Relaxed point defects in TiIrGe (Pnma)

Each is one defect in a periodic cell, named by the atoms that it adds and removes. Nearby atoms may have rearranged, and its site needn't be the most stable one. Unless it was free, the lattice is the bulk crystal's, which may come from another functional.

One interstitial O atom (Ge8Ir8OTi8), relaxed in r2SCAN with the lattice free:
25
Lattice="12.7863 -0.0075 0.0477 19.1771 3.9418 0.074 19.2079 -0.0066 7.4747" pbc="T T T"
O 26.024 3.867 0.133
Ir 21.314 2.897 0.519
Ir 27.845 2.919 0.555
Ge 17.526 2.941 0.936
Ge 23.743 2.983 1.071
Ti 12.96 0.885 1.517
Ti 19.374 1.119 1.568
Ti 16.162 1.065 2.405
Ti 22.604 0.917 2.503
Ge 27.149 2.946 2.934
Ge 33.61 2.969 2.983
Ir 24.68 2.936 3.272
Ir 31.025 2.978 3.355
Ir 20.152 0.996 4.246
Ir 26.564 0.983 4.299
Ge 17.617 0.951 4.603
Ge 24.13 1.024 4.747
Ti 28.696 3.121 5.107
Ti 35.054 2.846 5.162
Ti 31.796 2.851 6.067
Ti 38.241 3.034 6.12
Ge 27.557 1.037 6.441
Ge 33.653 0.951 6.645
Ir 23.297 0.971 7.06
Ir 29.933 1.028 7.093
